Relaxed structures from a DFT study of HBr adsorbed on Al-terminated Al3Ti(110)

They can include metastable forms and reference structures, such as a clean host or a free molecule. Learned potentials proposed many of the starting structures, and made any amorphous part.

A slab (Al66BrHTi18), relaxed in rev-vdW-DF2 with the first 48 atoms held:
86
Lattice="10.842 0 0 -2.7105 12.9145 0 0 0 25" pbc="T T F"
Al 1.355 2.152 6
Al 4.066 2.152 6
Al 6.776 2.152 6
Al 9.487 2.152 6
Al -1.355 6.457 6
Al 1.355 6.457 6
Al 4.066 6.457 6
Al 6.776 6.457 6
Al -1.355 10.762 6
Al 1.355 10.762 6
Al 4.066 10.762 6
Al 6.776 10.762 6
Al 0 0 7.355
Ti 2.711 0 7.355
Al 5.421 0 7.355
Ti 8.132 0 7.355
Ti 0 4.305 7.355
Al 2.71 4.305 7.355
Ti 5.421 4.305 7.355
Al 8.132 4.305 7.355
Al 0 8.61 7.355
Ti 2.711 8.61 7.355
Al 5.421 8.61 7.355
Ti 8.131 8.61 7.355
Al 1.355 2.152 8.71
Al 4.066 2.152 8.71
Al 6.776 2.152 8.71
Al 9.487 2.152 8.71
Al -1.355 6.457 8.71
Al 1.355 6.457 8.71
Al 4.066 6.457 8.71
Al 6.776 6.457 8.71
Al -1.355 10.762 8.71
Al 1.355 10.762 8.71
Al 4.066 10.762 8.71
Al 6.776 10.762 8.71
Ti 0 0 10.066
Al 2.711 0 10.066
Ti 5.421 0 10.066
Al 8.132 0 10.066
Al 0 4.305 10.066
Ti 2.71 4.305 10.066
Al 5.421 4.305 10.066
Ti 8.132 4.305 10.066
Ti 0 8.61 10.066
Al 2.711 8.61 10.066
Ti 5.421 8.61 10.066
Al 8.131 8.61 10.066
Al 1.355 2.152 11.408
Al 4.066 2.152 11.409
Al 6.776 2.153 11.408
Al 9.487 2.152 11.408
Al -1.355 6.457 11.409
Al 1.355 6.456 11.403
Al 4.066 6.457 11.403
Al 6.776 6.457 11.409
Al -1.355 10.762 11.409
Al 1.356 10.762 11.404
Al 4.064 10.762 11.407
Al 6.776 10.762 11.409
Ti 2.711 -0.001 12.782
Ti 8.131 -0.001 12.783
Ti 0 4.304 12.782
Ti 5.421 4.304 12.782
Ti 2.71 8.61 12.78
Ti 8.132 8.609 12.782
Al 5.421 -0.001 12.962
Al 2.711 4.302 12.967
Al 8.131 4.304 12.965
Al 0 8.608 12.964
Al 5.421 8.608 12.964
Al -2.711 12.913 12.963
Al 1.355 2.15 14.062
Al 4.066 2.15 14.063
Al 6.776 2.152 14.061
Al 9.486 2.151 14.062
Al -1.355 6.457 14.064
Al 1.353 6.455 14.058
Al 4.067 6.455 14.055
Al 6.776 6.457 14.064
Al -1.357 10.759 14.065
Al 1.35 10.767 14.052
Al 4.069 10.763 14.057
Al 6.778 10.76 14.064
H 2.527 9.095 15.871
Br 2.393 8.593 17.251

A slab (Al66BrHTi18), relaxed in rev-vdW-DF2 with the first 48 atoms held:
86
Lattice="10.842 0 0 -2.7105 12.9145 0 0 0 25" pbc="T T F"
Al 1.355 2.152 6
Al 4.066 2.152 6
Al 6.776 2.152 6
Al 9.487 2.152 6
Al -1.355 6.457 6
Al 1.355 6.457 6
Al 4.066 6.457 6
Al 6.776 6.457 6
Al -1.355 10.762 6
Al 1.355 10.762 6
Al 4.066 10.762 6
Al 6.776 10.762 6
Al 0 0 7.355
Ti 2.711 0 7.355
Al 5.421 0 7.355
Ti 8.132 0 7.355
Ti 0 4.305 7.355
Al 2.71 4.305 7.355
Ti 5.421 4.305 7.355
Al 8.132 4.305 7.355
Al 0 8.61 7.355
Ti 2.711 8.61 7.355
Al 5.421 8.61 7.355
Ti 8.131 8.61 7.355
Al 1.355 2.152 8.71
Al 4.066 2.152 8.71
Al 6.776 2.152 8.71
Al 9.487 2.152 8.71
Al -1.355 6.457 8.71
Al 1.355 6.457 8.71
Al 4.066 6.457 8.71
Al 6.776 6.457 8.71
Al -1.355 10.762 8.71
Al 1.355 10.762 8.71
Al 4.066 10.762 8.71
Al 6.776 10.762 8.71
Ti 0 0 10.066
Al 2.711 0 10.066
Ti 5.421 0 10.066
Al 8.132 0 10.066
Al 0 4.305 10.066
Ti 2.71 4.305 10.066
Al 5.421 4.305 10.066
Ti 8.132 4.305 10.066
Ti 0 8.61 10.066
Al 2.711 8.61 10.066
Ti 5.421 8.61 10.066
Al 8.131 8.61 10.066
Al 1.354 2.153 11.403
Al 4.066 2.154 11.403
Al 6.776 2.153 11.409
Al 9.487 2.153 11.409
Al -1.355 6.457 11.408
Al 1.355 6.457 11.409
Al 4.066 6.457 11.408
Al 6.776 6.457 11.408
Al -1.354 10.762 11.408
Al 1.354 10.762 11.404
Al 4.066 10.762 11.409
Al 6.777 10.762 11.409
Ti 2.711 0 12.78
Ti 8.132 0.001 12.782
Ti 0 4.306 12.781
Ti 5.421 4.305 12.782
Ti 2.71 8.611 12.782
Ti 8.132 8.611 12.783
Al 0 0.002 12.964
Al 5.421 0.003 12.963
Al 2.71 4.308 12.968
Al 8.131 4.306 12.965
Al 0 8.611 12.962
Al 5.421 8.612 12.963
Al 1.354 2.155 14.055
Al 4.068 2.155 14.058
Al 6.776 2.152 14.064
Al 9.487 2.153 14.064
Al -1.355 6.458 14.061
Al 1.355 6.46 14.063
Al 4.065 6.46 14.062
Al 6.776 6.458 14.062
Al -1.358 10.762 14.059
Al 1.361 10.757 14.051
Al 4.068 10.765 14.065
Al 6.775 10.765 14.064
H 0.263 12.455 15.867
Br 3.164 0.043 17.241

A slab (Al66BrHTi18), relaxed in rev-vdW-DF2 with the first 48 atoms held:
86
Lattice="10.842 0 0 -2.7105 12.9145 0 0 0 25" pbc="T T F"
Al 1.355 2.152 6
Al 4.066 2.152 6
Al 6.776 2.152 6
Al 9.487 2.152 6
Al -1.355 6.457 6
Al 1.355 6.457 6
Al 4.066 6.457 6
Al 6.776 6.457 6
Al -1.355 10.762 6
Al 1.355 10.762 6
Al 4.066 10.762 6
Al 6.776 10.762 6
Al 0 0 7.355
Ti 2.711 0 7.355
Al 5.421 0 7.355
Ti 8.132 0 7.355
Ti 0 4.305 7.355
Al 2.71 4.305 7.355
Ti 5.421 4.305 7.355
Al 8.132 4.305 7.355
Al 0 8.61 7.355
Ti 2.711 8.61 7.355
Al 5.421 8.61 7.355
Ti 8.131 8.61 7.355
Al 1.355 2.152 8.71
Al 4.066 2.152 8.71
Al 6.776 2.152 8.71
Al 9.487 2.152 8.71
Al -1.355 6.457 8.71
Al 1.355 6.457 8.71
Al 4.066 6.457 8.71
Al 6.776 6.457 8.71
Al -1.355 10.762 8.71
Al 1.355 10.762 8.71
Al 4.066 10.762 8.71
Al 6.776 10.762 8.71
Ti 0 0 10.066
Al 2.711 0 10.066
Ti 5.421 0 10.066
Al 8.132 0 10.066
Al 0 4.305 10.066
Ti 2.71 4.305 10.066
Al 5.421 4.305 10.066
Ti 8.132 4.305 10.066
Ti 0 8.61 10.066
Al 2.711 8.61 10.066
Ti 5.421 8.61 10.066
Al 8.131 8.61 10.066
Al 1.354 2.152 11.404
Al 4.066 2.153 11.409
Al 6.777 2.152 11.409
Al 9.488 2.152 11.408
Al -1.356 6.458 11.403
Al 1.356 6.458 11.403
Al 4.065 6.457 11.409
Al 6.776 6.457 11.409
Al -1.355 10.762 11.409
Al 1.355 10.762 11.408
Al 4.066 10.762 11.408
Al 6.776 10.762 11.408
Ti 2.71 0.001 12.782
Ti 8.132 0.001 12.783
Ti 0 4.304 12.78
Ti 5.421 4.306 12.782
Ti 2.711 8.61 12.782
Ti 8.131 8.61 12.781
Al 0 0.001 12.962
Al 5.421 0.002 12.963
Al 2.71 4.307 12.963
Al 8.131 4.306 12.964
Al 0 8.613 12.967
Al 5.421 8.61 12.965
Al 1.361 2.147 14.052
Al 4.068 2.155 14.065
Al 6.775 2.155 14.064
Al 9.484 2.152 14.058
Al -1.357 6.46 14.055
Al 1.357 6.46 14.058
Al 4.066 6.457 14.064
Al 6.776 6.458 14.064
Al -1.356 10.764 14.063
Al 1.355 10.764 14.062
Al 4.066 10.763 14.062
Al 6.777 10.763 14.061
H 0.248 3.843 15.87
Br 0.417 4.35 17.244

A slab (Al66BrHTi18), relaxed in rev-vdW-DF2 with the first 48 atoms held:
86
Lattice="10.842 0 0 -2.7105 12.9145 0 0 0 25" pbc="T T F"
Al 1.355 2.152 6
Al 4.066 2.152 6
Al 6.776 2.152 6
Al 9.487 2.152 6
Al -1.355 6.457 6
Al 1.355 6.457 6
Al 4.066 6.457 6
Al 6.776 6.457 6
Al -1.355 10.762 6
Al 1.355 10.762 6
Al 4.066 10.762 6
Al 6.776 10.762 6
Al 0 0 7.355
Ti 2.711 0 7.355
Al 5.421 0 7.355
Ti 8.132 0 7.355
Ti 0 4.305 7.355
Al 2.71 4.305 7.355
Ti 5.421 4.305 7.355
Al 8.132 4.305 7.355
Al 0 8.61 7.355
Ti 2.711 8.61 7.355
Al 5.421 8.61 7.355
Ti 8.131 8.61 7.355
Al 1.355 2.152 8.71
Al 4.066 2.152 8.71
Al 6.776 2.152 8.71
Al 9.487 2.152 8.71
Al -1.355 6.457 8.71
Al 1.355 6.457 8.71
Al 4.066 6.457 8.71
Al 6.776 6.457 8.71
Al -1.355 10.762 8.71
Al 1.355 10.762 8.71
Al 4.066 10.762 8.71
Al 6.776 10.762 8.71
Ti 0 0 10.066
Al 2.711 0 10.066
Ti 5.421 0 10.066
Al 8.132 0 10.066
Al 0 4.305 10.066
Ti 2.71 4.305 10.066
Al 5.421 4.305 10.066
Ti 8.132 4.305 10.066
Ti 0 8.61 10.066
Al 2.711 8.61 10.066
Ti 5.421 8.61 10.066
Al 8.131 8.61 10.066
Al 1.355 2.152 11.409
Al 4.066 2.152 11.409
Al 6.777 2.152 11.404
Al 9.485 2.152 11.408
Al -1.355 6.458 11.408
Al 1.355 6.457 11.408
Al 4.066 6.457 11.408
Al 6.776 6.457 11.409
Al -1.355 10.762 11.409
Al 1.356 10.762 11.409
Al 4.065 10.761 11.403
Al 6.777 10.762 11.403
Ti 2.71 -0.001 12.782
Ti 8.131 0.001 12.78
Ti 0 4.304 12.783
Ti 5.421 4.303 12.782
Ti 2.71 8.61 12.782
Ti 8.132 8.609 12.781
Al 2.71 4.303 12.963
Al 8.132 4.303 12.963
Al 0 8.609 12.965
Al 5.421 8.607 12.968
Al -2.71 12.913 12.964
Al 2.711 12.912 12.963
Al 4.064 2.15 14.065
Al 1.356 2.15 14.063
Al 6.771 2.158 14.051
Al 9.489 2.152 14.059
Al -1.356 6.456 14.061
Al 1.355 6.456 14.062
Al 4.066 6.455 14.062
Al 6.777 6.455 14.063
Al -1.355 10.762 14.064
Al 1.355 10.762 14.064
Al 4.064 10.76 14.058
Al 6.778 10.76 14.055
H 7.849 0.459 15.87
Br 4.942 12.866 17.24

A slab (Al66BrHTi18), relaxed in rev-vdW-DF2 with the first 48 atoms held:
86
Lattice="10.842 0 0 -2.7105 12.9145 0 0 0 25" pbc="T T F"
Al 1.355 2.152 6
Al 4.066 2.152 6
Al 6.776 2.152 6
Al 9.487 2.152 6
Al -1.355 6.457 6
Al 1.355 6.457 6
Al 4.066 6.457 6
Al 6.776 6.457 6
Al -1.355 10.762 6
Al 1.355 10.762 6
Al 4.066 10.762 6
Al 6.776 10.762 6
Al 0 0 7.355
Ti 2.711 0 7.355
Al 5.421 0 7.355
Ti 8.132 0 7.355
Ti 0 4.305 7.355
Al 2.71 4.305 7.355
Ti 5.421 4.305 7.355
Al 8.132 4.305 7.355
Al 0 8.61 7.355
Ti 2.711 8.61 7.355
Al 5.421 8.61 7.355
Ti 8.131 8.61 7.355
Al 1.355 2.152 8.71
Al 4.066 2.152 8.71
Al 6.776 2.152 8.71
Al 9.487 2.152 8.71
Al -1.355 6.457 8.71
Al 1.355 6.457 8.71
Al 4.066 6.457 8.71
Al 6.776 6.457 8.71
Al -1.355 10.762 8.71
Al 1.355 10.762 8.71
Al 4.066 10.762 8.71
Al 6.776 10.762 8.71
Ti 0 0 10.066
Al 2.711 0 10.066
Ti 5.421 0 10.066
Al 8.132 0 10.066
Al 0 4.305 10.066
Ti 2.71 4.305 10.066
Al 5.421 4.305 10.066
Ti 8.132 4.305 10.066
Ti 0 8.61 10.066
Al 2.711 8.61 10.066
Ti 5.421 8.61 10.066
Al 8.131 8.61 10.066
Al 1.355 2.153 11.408
Al 4.066 2.152 11.408
Al 6.776 2.152 11.408
Al 9.487 2.152 11.409
Al -1.354 6.457 11.404
Al 1.355 6.457 11.408
Al 4.066 6.457 11.409
Al 6.775 6.456 11.403
Al -1.357 10.762 11.408
Al 1.355 10.762 11.409
Al 4.065 10.762 11.409
Al 6.777 10.762 11.404
Ti 2.711 -0.001 12.783
Ti 0 4.304 12.781
Ti 5.421 4.305 12.782
Ti 2.71 8.609 12.782
Ti 8.131 8.61 12.781
Ti 5.422 12.913 12.782
Al 2.711 4.304 12.964
Al 8.132 4.301 12.967
Al 0 8.609 12.963
Al 5.421 8.607 12.962
Al -2.709 12.913 12.962
Al 2.711 12.913 12.963
Al 6.777 2.15 14.062
Al 1.355 2.152 14.061
Al 4.066 2.152 14.062
Al 9.487 2.15 14.063
Al -1.354 6.455 14.054
Al 1.355 6.457 14.063
Al 4.066 6.458 14.064
Al 6.774 6.454 14.059
Al -1.353 10.76 14.06
Al 1.356 10.76 14.063
Al 4.064 10.759 14.064
Al 6.771 10.769 14.051
H 7.609 8.982 15.865
Br 7.315 8.476 17.218
